Relaxed point defects in CaNb3O6 (Immm)

Each is one defect in a periodic cell, named by the atoms that it adds and removes. Nearby atoms may have rearranged, and its site needn't be the most stable one. Unless it was free, the lattice is the bulk crystal's, which may come from another functional.

One interstitial He atom (Ca4HeNb12O24), relaxed in r2SCAN with the lattice free:
41
Lattice="3.3875 3.5322 -5.1276 3.3875 3.5322 5.1276 13.5518 -0.0015 0" pbc="T T T"
O 3.393 3.536 -3.534
O 6.775 3.532 -3.512
O 10.158 3.528 -3.534
O 13.551 3.531 -3.496
Nb 10.151 1.941 -2.319
Nb 3.4 1.951 -2.304
Nb 10.151 5.113 -2.304
Nb 16.951 5.121 -2.319
O 5.233 2.138 -1.402
O 8.308 2.126 -1.411
O 11.958 2.13 -1.388
O 15.156 2.141 -1.376
O 5.243 4.938 -1.411
O 8.318 4.926 -1.402
O 11.947 4.922 -1.376
O 15.144 4.932 -1.388
Ca 1.681 0.014 -0.017
Ca 11.872 0.012 -0.017
Nb 8.779 3.513 -0.017
Nb 11.349 3.511 -0.017
He 13.551 3.531 -0.019
Nb 4.772 3.551 -0.017
Nb 15.754 3.551 -0.017
Ca 11.87 7.049 -0.017
Ca 15.23 7.05 -0.017
O 15.156 2.14 1.341
O 11.946 4.922 1.341
O 5.233 2.138 1.367
O 8.308 2.126 1.377
O 11.959 2.13 1.353
O 5.243 4.938 1.377
O 8.318 4.926 1.367
O 15.144 4.932 1.353
Nb 10.152 1.941 2.284
Nb 3.4 1.951 2.27
Nb 10.151 5.113 2.27
Nb 16.951 5.121 2.284
O 3.393 3.536 3.5
O 6.775 3.532 3.478
O 10.158 3.528 3.5
O 13.551 3.531 3.462

One O vacancy (Ca12Nb36O71), relaxed in r2SCAN:
119
Lattice="0 0 10.2766 -3.3541 10.6107 -5.1383 -16.7688 10.6113 -15.4149" pbc="T T T"
O -16.784 17.687 -17.045
O -18.31 15.546 -16.794
O -18.307 19.833 -16.811
Ca -15.128 17.649 -15.417
Ca -18.44 17.69 -15.426
O -18.306 19.834 -14.056
O -18.317 15.542 -14.035
O -15.251 15.55 -14.043
O -16.702 10.652 -13.815
O -16.793 17.683 -13.799
Nb -13.48 12.543 -13.14
Nb -13.45 15.708 -13.119
Nb -16.783 12.213 -12.582
Nb -16.776 16.095 -12.579
O -13.364 14.147 -11.908
O -16.77 14.156 -11.909
O -14.948 11.997 -11.775
O -18.586 19.07 -11.676
O -11.819 12.014 -11.594
O -14.944 16.269 -11.649
Nb -15.476 10.624 -10.299
Nb -11.338 10.587 -10.266
Ca -11.749 14.135 -10.263
Ca -15.06 14.171 -10.283
Nb -18.07 17.676 -10.281
Nb -15.48 17.679 -10.276
O -11.882 9.195 -8.889
O -14.944 12.026 -8.926
O -11.87 11.993 -8.886
O -8.234 11.997 -8.894
O -14.944 16.278 -8.901
O -18.595 19.069 -8.906
O -10.073 7.046 -8.635
O -16.764 14.144 -8.648
O -10.057 14.141 -8.629
O -13.41 14.153 -8.629
Nb -10.063 9.009 -7.974
Nb -16.759 12.199 -7.982
Nb -10.056 12.189 -7.981
Nb -16.759 16.086 -7.979
Nb -13.409 8.651 -7.44
Nb -13.412 12.554 -7.432
Nb -6.702 12.557 -7.429
Nb -13.459 15.727 -7.393
O -13.401 10.595 -6.794
O -10.068 10.606 -6.761
O -6.705 10.609 -6.772
O -8.538 5.679 -6.511
O -11.594 8.46 -6.514
O -8.521 8.469 -6.516
O -15.219 12.708 -6.473
O -11.59 12.747 -6.521
O -8.525 12.746 -6.516
O -15.275 15.516 -6.525
O -11.618 15.534 -6.514
Ca -15.092 10.573 -5.182
Nb -8.007 7.068 -5.132
Nb -5.416 7.077 -5.138
Ca -11.729 10.615 -5.13
Ca -8.406 10.605 -5.137
Ca -5.003 10.62 -5.132
Nb -14.658 14.064 -5.051
Nb -12.088 14.12 -5.128
O -4.897 5.68 -3.757
O -11.6 8.473 -3.765
O -8.528 8.472 -3.76
O -4.879 8.495 -3.775
O -8.541 12.753 -3.762
O -8.531 5.68 -3.748
O -11.613 12.748 -3.734
O -11.631 15.524 -3.736
O -13.439 10.597 -3.495
O -10.069 10.623 -3.505
O -6.716 10.614 -3.5
Nb -6.723 5.49 -2.841
Nb -13.416 8.657 -2.848
Nb -6.706 8.667 -2.844
Nb -6.73 12.568 -2.839
Nb -3.356 5.129 -2.295
Nb -10.061 9.018 -2.298
Nb -3.35 9.04 -2.312
Nb -10.07 12.193 -2.276
O -10.074 7.061 -1.631
O -6.718 7.074 -1.624
O -3.362 7.084 -1.647
O -10.054 14.147 -1.629
O -1.529 2.143 -1.376
O -5.176 4.936 -1.38
O -11.886 9.209 -1.378
O -8.235 9.208 -1.38
O -5.168 9.225 -1.392
O -8.255 12.006 -1.373
Nb -4.658 3.539 -0.003
Nb -2.063 3.538 -0.001
Ca -8.378 7.063 0.002
Ca -5.057 7.085 -0.006
Nb -8.755 10.593 0.008
Nb -4.649 10.63 -0.018
O -1.569 2.131 1.378
O -5.187 4.933 1.378
O -8.243 9.197 1.384
O -5.179 9.222 1.362
O -6.717 7.065 1.625
O -3.364 7.077 1.626
Nb -3.368 5.124 2.293
Nb -3.356 9.025 2.272
Nb -6.704 8.655 2.843
Nb -6.72 5.486 2.852
O -3.374 3.545 3.515
O -3.367 10.599 3.499
O -4.892 8.463 3.747
O -1.865 1.424 3.772
O -4.894 5.681 3.76
O -1.827 5.676 3.753
Ca -5.013 3.543 5.148
Ca -1.699 3.537 5.137
O -1.806 1.396 6.527
O -1.82 5.672 6.518
O -3.354 3.535 6.769
